Relaxed structures: amorphous As50Ge11Te39

A learned potential made each cell by melting and quenching, and DFT then relaxed it at 0 K.

A cell of the glass, with its volume free (As50Ge11Te39), relaxed in r2SCAN+rVV10:
100
Lattice="14.5398 0 0 0 14.5398 0 0 0 14.5398" pbc="T T T"
Ge 13.646 0.177 0.236
As 1.488 5.388 0.204
Te 7.75 1.903 0.598
Te 1.952 11.444 0.642
Te 7.962 12.784 0.989
As 11.289 14.271 1.003
As 4.516 11.658 1.152
As 6.706 6.024 1.278
As 7.221 10.305 1.568
Te 1.154 0.69 1.739
As 14.141 5.365 1.895
Te 10.546 5.248 2.036
Te 11.985 11.94 1.995
Ge 6.705 3.678 2.244
Ge 2.962 5.198 2.208
As 14.03 7.78 2.211
Te 9.574 9.264 2.161
Te 4.207 2.9 2.344
As 4.596 13.875 2.261
Ge 8.682 6.841 2.558
Te 4.696 7.104 2.613
As 1.163 12.777 2.799
As 6.772 13.494 3.296
As 4.161 10.666 3.413
Te 10.844 0.649 3.727
As 1.407 8.307 3.654
As 1.141 4.675 3.783
As 6.565 11.05 3.891
As 10.249 12.604 3.912
As 12.414 8.136 4.094
As 3.289 12.889 4.127
As 14.195 9.936 4.383
Te 7.972 3.15 4.467
Te 13.753 14.293 4.97
Te 8.295 6.961 5.245
As 1.287 6.528 5.343
Te 12.377 4.157 5.428
As 6.515 5.046 5.582
Te 4.977 1.633 5.722
Ge 13.388 6.57 5.747
Te 2.139 1.507 5.818
As 11.797 11.982 5.79
Te 4.261 8.429 6.223
Te 8.869 14.526 6.432
Te 10.444 9.813 6.646
As 1.271 13.626 6.588
Ge 6.874 8.883 6.769
Te 0.306 10.223 6.891
As 12.536 0.652 7.152
Te 5.811 12.321 7.426
As 10.949 3.818 7.554
As 10.904 13.38 7.628
As 0.356 2.928 7.816
Ge 5.428 0.301 7.928
As 7.189 4.501 7.91
Ge 12.628 9.304 7.942
As 4.538 4.286 8.206
As 13.179 6.941 8.202
Te 10.693 6.239 8.505
As 3.158 7.983 8.55
As 3.509 11.629 8.489
As 14.233 13.953 8.52
Te 7.867 1.146 8.78
Te 1.619 4.91 8.818
Te 7.052 6.997 8.857
As 3.285 0.707 9.218
Te 12.716 2.948 9.51
As 4.602 9.701 9.633
As 0.648 1.339 9.663
As 4.602 6.313 9.659
Ge 4.356 2.735 10.217
Te 12.584 10.46 10.271
As 3.138 13.115 10.498
Te 0.588 9.583 10.81
Te 8.733 13.421 10.986
As 10.993 0.249 11.21
As 6.526 2.272 11.297
As 5.353 13.464 11.545
Te 13.874 5.705 11.591
As 10.229 4.022 11.79
As 6.543 4.669 11.892
As 3.675 10.124 11.907
Te 2.798 3.907 11.978
As 10.875 7.508 12.027
Te 6.11 11.105 12.43
Te 3.544 7.585 12.546
Ge 14.404 7.976 12.807
Te 9.756 11.352 12.777
Te 8.438 7.419 13.01
As 10.768 1.944 13.082
As 11.728 5.486 13.143
As 11.536 13.199 13.085
Te 13.404 2.229 13.154
Te 14.1 12.55 13.265
As 8.455 4.787 13.475
Te 3.913 14.522 13.485
Ge 5.616 1.959 13.564
As 4.803 4.274 13.658
Te 12.198 8.849 13.912
As 1.723 7.858 14.478

A cell of the glass, with its volume free (As50Ge11Te39), relaxed in r2SCAN+rVV10:
100
Lattice="14.4733 0 0 0 14.4733 0 0 0 14.4733" pbc="T T T"
Te 7.923 11.676 0.042
As 3.108 5.847 0.214
Ge 3.891 9.314 0.253
Te 13.923 3.215 0.571
As 11.26 1.212 0.765
Te 7.823 6.984 0.93
As 12.197 6.833 1.056
Te 1.103 13.145 1.109
As 11.159 13.23 1.1
As 5.491 0.215 1.237
Te 1.504 9.003 1.426
As 7.847 0.775 1.714
As 1.888 2.817 1.779
As 5.649 4.136 1.869
Te 10.416 5.033 1.966
Te 11.236 9.114 1.955
Te 5.607 9.542 2.213
As 4.448 2.022 2.533
As 0.721 0.806 2.683
As 7.633 2.986 2.928
As 12.656 3.609 2.863
As 10.974 1.749 3.193
As 2.725 7.129 3.171
As 0.513 5.891 3.28
As 9.556 11.531 3.524
Te 3.671 10.772 3.798
As 12.54 14.387 3.846
As 4.707 5.266 3.922
Te 1.363 3.626 4.293
As 6.471 6.984 4.26
Te 7.997 13.537 4.296
As 6.053 1.725 4.421
Ge 10.223 6.11 4.502
As 11.18 8.425 4.494
Te 2.468 0.252 4.641
Ge 11.397 12.447 4.882
Te 13.621 10.962 4.956
As 2.804 8.656 5.139
As 13.76 6.756 5.269
Te 9.007 9.679 5.342
As 12.157 4.82 5.535
As 8.028 5.447 5.455
As 13.418 0.997 5.88
Te 5.048 3.569 5.931
Ge 5.018 7.885 6.074
As 0.689 13.791 6.391
Te 6.075 10.048 6.991
Te 1.013 6.125 7.134
Te 7.643 13.265 7.074
Te 8.664 2.741 7.194
As 10.87 12.345 7.325
Te 8.668 6.95 7.489
Ge 12.875 10.878 7.489
Te 11.803 0.243 7.81
Te 4.93 13.25 7.926
As 12.407 8.512 7.984
As 5.287 1.383 8.159
Te 12.226 4.774 8.2
As 4.212 6.799 8.22
As 1.761 2.71 8.474
Ge 9.648 4.74 8.6
As 0.37 8.233 8.634
As 0.682 0.454 8.656
As 8.877 0.872 9.038
Te 5.775 5.051 9.317
Te 4.604 9.188 9.368
Te 14.41 11.578 9.555
As 3.613 1.906 9.893
Te 9.041 9.795 9.891
Te 2.65 13.893 10.044
As 6.814 1.768 10.056
As 11.476 8.891 10.289
Te 0.013 3.024 10.453
As 2.945 5.207 10.69
As 14.095 7.254 10.833
Te 10.234 2.041 11.031
As 9.105 4.46 11.051
Ge 12.363 11.084 11.122
Te 8.056 7.548 11.237
As 3.376 7.538 11.416
As 10.992 13.216 11.355
As 0.65 5.201 11.695
Te 6.212 14.249 11.658
As 1.267 8.466 12.23
Te 13.101 14.443 12.246
Te 11.393 4.893 12.284
Te 6.359 10.615 12.457
Ge 3.514 4.185 12.875
Te 6.106 3.705 13.097
As 11.404 7.353 13.232
Te 3.815 11.411 13.155
Te 2.602 1.735 13.326
Ge 5.207 1.299 13.528
As 4.702 7.305 13.495
Te 13.191 10.449 13.524
As 9.11 8.289 13.607
Ge 9.69 13.362 13.567
As 9.029 1.306 14.03
As 0.912 6.938 14.186
Ge 13.281 12.92 14.362

A cell of the glass, with its volume free (As50Ge11Te39), relaxed in r2SCAN+rVV10:
100
Lattice="14.449 0 0 0 14.449 0 0 0 14.449" pbc="T T T"
As 2.212 2.75 0.196
As 5.952 4.975 0.282
As 10.984 7.93 0.271
Ge 3.079 11.846 0.364
Te 13.554 4.887 0.534
Te 5.769 8.764 0.739
Te 1.014 13.455 0.722
Te 7.214 13.724 0.806
As 6.175 2.589 0.925
Te 9.518 3.926 0.983
As 14.208 9.763 1.245
Te 9.13 11.691 1.222
As 7.866 5.903 1.583
Ge 11.522 5.778 2.026
Ge 3.925 10.127 2.004
Te 2.669 3.996 2.453
Ge 4.766 2.528 2.953
As 7.062 9.438 2.991
Te 12.275 13.253 2.977
Te 4.187 14.412 3.005
Te 13.435 7.981 3.08
Ge 1.617 14.184 3.15
As 4.507 6.776 3.406
Ge 9.684 13.1 3.374
Te 8.972 1.185 3.536
As 2.763 8.594 3.53
As 5.443 11.263 3.576
As 0.204 1.583 4.021
Te 12.139 4.253 4.101
As 11.605 9.531 4.188
Te 9.64 7.794 4.283
Te 7.41 4.575 4.365
Te 1.464 11.884 4.364
As 12.554 0.564 4.892
As 6.053 8.047 4.862
As 6.935 0.634 5.14
As 5.699 2.826 5.225
As 4.24 9.771 5.218
As 1.03 5.447 5.333
Te 8.816 11.624 5.381
Ge 10.792 5.862 5.608
Te 3.626 5.833 5.762
As 1.684 1.761 5.965
As 0.373 9.297 6.058
As 12.353 9.559 6.578
Te 4.882 13.145 6.608
Ge 2.293 12.574 6.794
Te 13.175 13.476 6.935
As 8.347 1.318 7.061
As 0.389 7.051 7.136
As 12.378 7.108 7.079
As 0.987 3.778 7.236
Te 9.064 4.861 7.287
Te 9.494 13.391 7.445
Te 12.783 3.603 7.625
As 1 0.055 7.672
Te 8.67 8.692 8.235
Te 1.474 10.478 8.185
As 6.038 8.593 8.317
Ge 5.725 13.612 9.04
As 7.101 1.194 9.229
Te 5.248 3.043 9.244
As 12.47 5.73 9.19
As 5.881 6.289 9.233
As 2.957 1.767 9.405
Te 3.21 5.981 9.388
Te 11.638 11.219 9.447
As 7.325 11.774 9.407
As 10.152 5.285 9.694
As 12.964 1.218 10.045
As 10.581 0.345 10.051
Te 5.424 10.178 10.35
As 9.55 7.68 10.465
Te 3.571 13.906 10.48
As 11.82 8.837 10.609
Te 2.667 8.075 11.116
Te 0.351 4.29 11.22
As 10.777 12.741 11.411
As 8.285 12.565 11.583
As 2.005 2.322 11.66
As 12.539 3.009 11.724
Te 6.382 6.889 11.707
Te 14.052 14.029 11.795
Te 9.395 1.588 12.045
As 14.26 10.182 12.234
Te 2.27 11.105 12.429
As 7.027 4.466 12.531
Te 8.488 10.156 12.638
As 3.575 3.8 12.853
Ge 11.084 9.63 12.889
As 9.428 4.997 12.998
As 12.621 6.677 13.283
As 13.371 1.509 13.542
Te 5.349 12.668 13.582
Te 2.367 7.117 13.723
Ge 0.027 8.268 13.784
As 4.348 1.706 13.946
As 8.775 7.134 13.997
As 12.774 11.121 14.015
Te 10.953 0.745 14.221

A cell of the glass, with its volume free (As50Ge11Te39), relaxed in r2SCAN+rVV10:
100
Lattice="14.431 0 0 0 14.431 0 0 0 14.431" pbc="T T T"
Te 12.903 8.33 0.035
Te 4.527 12.556 0.47
As 1.613 10.182 0.64
Ge 11.889 12.226 0.746
Te 5.075 4.967 1.09
As 14.37 1.236 1.171
Te 11.001 6.709 1.387
Te 10.548 14.352 1.504
As 6.741 0.301 1.556
As 14.034 4.678 1.557
As 8.361 12.835 1.849
Te 2.187 12.38 1.994
As 14.216 9.367 2.116
As 7.667 8.457 2.226
Te 2.28 1.811 2.338
As 3.051 6.093 2.261
Te 12.788 2.65 2.771
Te 5.573 9.996 2.905
Te 13.178 11.684 2.943
Te 7.889 2.271 3.003
As 1.526 4.248 3.047
As 9.477 9.917 3.119
As 11.393 8.331 3.395
As 5.238 14.238 3.522
Te 8.93 5.598 4.075
As 14.306 6.856 4.297
As 4.48 3.303 4.64
Ge 3.642 6.618 4.641
Te 1.852 10.275 4.799
Te 6.378 12.162 4.85
As 0.762 0.134 5.04
As 6.316 1.594 5.005
Ge 4.223 8.991 5.049
Te 9.79 13.533 5.117
As 12.6 5.36 5.216
As 10.7 7.015 5.367
As 5.561 5.35 5.497
Te 8.64 9.625 5.595
As 1.551 5.732 5.748
As 11.723 0.588 6.026
Te 2.959 13.427 5.96
Te 9.047 3.688 6.165
Te 14.135 8.889 6.153
Ge 10.605 11.306 6.421
As 0.67 2.125 6.476
Te 13.476 13.134 6.537
Ge 3.058 2.686 6.585
As 5.62 9.241 7.101
As 4.241 0.729 7.436
As 0.903 7.125 7.734
Te 6.869 13.131 7.74
Te 13.103 5.684 7.803
Ge 4.822 5.681 7.867
As 10.267 1.083 7.999
Ge 4.733 11.419 8.092
As 3.867 7.939 8.218
As 2.786 4.413 8.324
Te 8.866 5.39 8.336
As 8.989 11.676 8.356
As 0.677 0.899 8.642
Te 13.434 10.862 9.189
Te 10.797 8.546 9.429
As 3.003 0.564 9.524
Te 1.673 11.608 9.539
As 11.284 2.737 9.571
As 6.545 5.193 9.566
As 6.207 2.767 9.655
Te 10.345 13.51 9.709
Ge 3.763 2.889 9.982
Te 0.311 2.994 10.161
Te 8.368 9.703 10.312
As 3.853 8.522 10.659
Te 5.341 10.714 10.658
As 9.199 2.383 10.8
As 12.781 1.534 11.161
As 12.612 9.34 11.198
Te 0.613 6.418 11.307
Te 12.291 5.641 11.845
Te 5.79 0.051 12.042
As 5.539 7.176 11.992
As 11.267 11.277 12.061
As 2.266 11.96 12.083
As 6.15 2.678 12.175
As 3.699 3.214 12.406
Te 9.308 4.532 12.361
Te 1.572 0.009 12.709
Te 8.87 8.055 12.796
Te 9.88 0.792 12.866
Ge 12.6 3.249 12.954
As 0.333 10.746 13.029
Ge 3.996 5.546 13.146
As 13.15 12.623 13.07
Te 1.672 6.68 13.835
As 3.926 0.471 13.856
Te 4.882 8.82 13.941
As 8.271 11.799 13.993
As 0.346 3.207 14.13
As 10.471 2.97 14.234
As 10.388 10.445 14.269
Ge 7.387 9.475 14.391

A cell of the glass, with its volume free (As50Ge11Te39), relaxed in r2SCAN+rVV10:
100
Lattice="14.4668 0 0 0 14.4668 0 0 0 14.4668" pbc="T T T"
Te 5.356 8.6 0.049
As 9.514 10.621 0
Te 1.69 7.899 0.067
Te 12.383 13.443 0.065
Te 6.416 2.525 0.506
As 3.165 11.132 0.732
As 1.269 1.858 0.862
As 4.34 13.296 1.169
As 11.226 3.844 1.335
As 1.237 12.592 1.275
As 10.384 12.437 1.437
Te 8.219 6.028 1.545
Ge 11.89 8.265 1.652
Te 12.894 5.827 1.938
As 2.648 3.521 2.161
As 6.644 9.465 2.152
Te 12.261 1.751 2.726
Te 14.186 9.142 2.793
Te 4.776 6.022 3.09
Te 4.475 1.93 3.156
As 10.128 9.057 3.158
As 11.49 11.148 3.283
As 7.026 7.368 3.436
As 0.911 11.438 3.415
As 7.394 13.039 3.449
Ge 5.01 12.493 3.467
Te 4.683 9.939 3.771
Te 2.158 0.268 3.903
As 1.2 6.207 3.888
Te 8.398 2.55 3.983
Te 1.017 3.62 4.232
Te 13.854 13.29 4.321
As 11 2.064 4.94
As 10.406 5.499 4.918
As 10.416 12.654 4.949
Ge 7.261 0.462 4.99
As 3.294 6.89 5.081
Ge 11.002 7.914 5.182
As 3.521 13.028 5.388
As 8.134 11.816 5.509
Ge 14.349 6.371 5.96
As 13.277 8.624 6.048
As 6.797 5.18 6.102
Te 12.487 4.502 6.151
As 4.927 0.395 6.274
As 3.331 4.97 6.607
Te 9.033 8.694 6.732
As 11.98 12.279 6.895
As 8.407 13.879 6.933
Te 12.114 0.458 7.132
As 9.1 5.446 7.099
As 6.696 2.952 7.158
As 3.022 1.785 7.297
As 9.171 2.942 7.362
Te 2.398 9.492 7.368
Te 4.816 10.96 7.701
As 5.198 5.95 7.947
As 1.366 5.859 7.969
Te 1.681 14.156 8.14
Te 6.22 13.916 8.387
As 0.766 3.46 8.533
Te 12.886 8.156 8.652
Ge 10.578 9.277 8.725
As 10.263 11.706 8.719
As 5.843 3.9 9.285
As 1.333 10.856 9.3
Ge 3.347 12.446 9.389
As 4.11 2.125 9.538
Te 12.93 3.475 9.917
As 10.142 0.343 9.965
Te 9.355 2.831 9.974
Te 8.125 6.319 10.104
As 2.378 3.664 10.449
Te 12.752 0.709 10.458
Te 4.064 7.881 10.821
Ge 9.48 8.424 10.759
Te 11.783 11.8 10.881
Te 7.709 10.285 11.204
As 2.254 9.679 11.302
Te 0.22 6.326 11.439
Te 4.983 12.808 11.742
As 1.137 2.075 11.943
Te 0.741 12.782 12.219
As 6.687 5.901 12.344
Ge 9.522 11.862 12.302
Te 8.809 14.39 12.266
Ge 2.619 6.432 12.517
As 0.255 8.729 12.511
Te 10.862 7.247 12.633
Ge 2.986 11.549 12.791
As 4.699 2.46 12.955
Te 8.145 3.823 13.163
As 2.787 1.002 13.548
Te 12.281 3.125 13.526
As 0.443 3.651 13.772
As 7.69 7.626 13.903
As 11.654 9.409 13.921
Te 4.05 4.793 13.961
As 14.092 11.47 14.25
Te 6.537 12.726 14.356

A cell of the glass, with its volume free (As50Ge11Te39), relaxed in r2SCAN+rVV10:
100
Lattice="14.4899 0 0 0 14.4899 0 0 0 14.4899" pbc="T T T"
Te 7.037 3.745 0.229
Te 14.137 8.399 0.197
Te 1.795 12.912 0.192
As 1.268 1.574 0.332
Te 5.769 13.535 0.335
As 2.957 6.332 0.445
As 3.351 9.986 0.454
As 7.214 9.935 0.738
As 10.602 11.603 0.724
Ge 3.536 2.569 0.863
Te 14.291 3.857 0.88
As 4.785 7.937 0.995
As 11.776 0.75 1.147
As 10.225 7.938 1.182
As 14.037 11.8 1.172
As 10.362 3.757 1.843
Te 9.325 0.44 2.014
As 7.149 12.052 2.107
Te 4.918 0.864 2.318
As 3.359 4.64 2.255
As 11.486 9.829 2.26
As 12.527 2.661 2.527
Te 5.931 5.077 2.489
As 8.21 8.413 2.536
Ge 13.146 13.665 2.497
Te 2.026 9.745 2.736
Te 11.295 6.08 2.86
Te 0.713 0.578 3.263
As 3.945 8.023 3.329
As 5.07 11.578 3.419
As 9.159 3.234 3.966
Te 9.56 10.18 4.01
Te 0.987 6.599 4.22
As 9.192 5.735 4.419
As 5.63 9.439 4.507
Ge 10.007 14.414 4.521
Te 11.961 12.649 4.594
Te 3.927 2.498 4.833
As 13.277 7.983 4.775
As 10.981 2.108 5.243
Te 5.753 13.371 5.248
As 0.251 3.223 5.661
Te 5.739 6.027 5.719
Te 1.497 13.651 5.689
Te 8.317 13.199 6.19
Te 13.928 9.936 6.283
Ge 1.994 1.653 6.373
Ge 3.748 4.549 6.411
As 12.683 6.214 6.44
Te 3.751 9.487 6.41
As 1.337 5.321 6.518
Te 10.105 6.681 6.669
As 7.884 3.706 7.058
As 6.069 2.021 7.42
Te 7.427 9.168 7.439
As 13.219 2.848 7.612
Te 9.921 2.166 7.651
Ge 5.246 7.596 7.906
Te 13.697 0.334 8.347
As 13.465 7.565 8.386
As 11.535 9.136 8.434
Ge 4.8 11.138 8.35
As 4.013 14.424 8.495
As 4.47 3.538 8.575
Te 2.239 12.4 8.594
As 2.588 1.919 8.749
As 0.16 4.088 9.203
Te 8.029 5.025 9.344
As 7.27 1.232 9.441
As 0.631 9.958 9.645
As 12.658 5.512 9.678
Te 12.804 11.13 9.706
Ge 8.132 9.395 9.912
Te 8.784 11.914 10.077
Te 3.877 9.276 10.173
Te 11.827 0.258 10.38
Te 10.24 8.025 10.522
Te 5.284 14.438 10.742
As 6.96 3.205 10.861
Te 2.546 5.735 10.962
Ge 14.465 3.027 11.396
As 10.905 3.548 11.356
Ge 6.169 8.889 11.386
As 13.268 6.539 11.866
As 0.826 10.48 12.018
As 1.495 12.907 12.141
Te 1.959 1.504 12.166
As 12.496 1.917 12.321
Te 8.922 2.184 12.438
Te 6.605 6.607 12.627
Te 5.734 11.172 12.593
As 8.158 12.245 12.613
As 0.59 5.019 12.681
As 13.009 9.863 12.681
Ge 4.205 5.431 12.994
Te 11.214 5.463 13.167
As 4.889 3.058 13.342
As 1.923 8.622 13.4
As 9.17 10.245 13.719
As 12.543 12.079 13.733
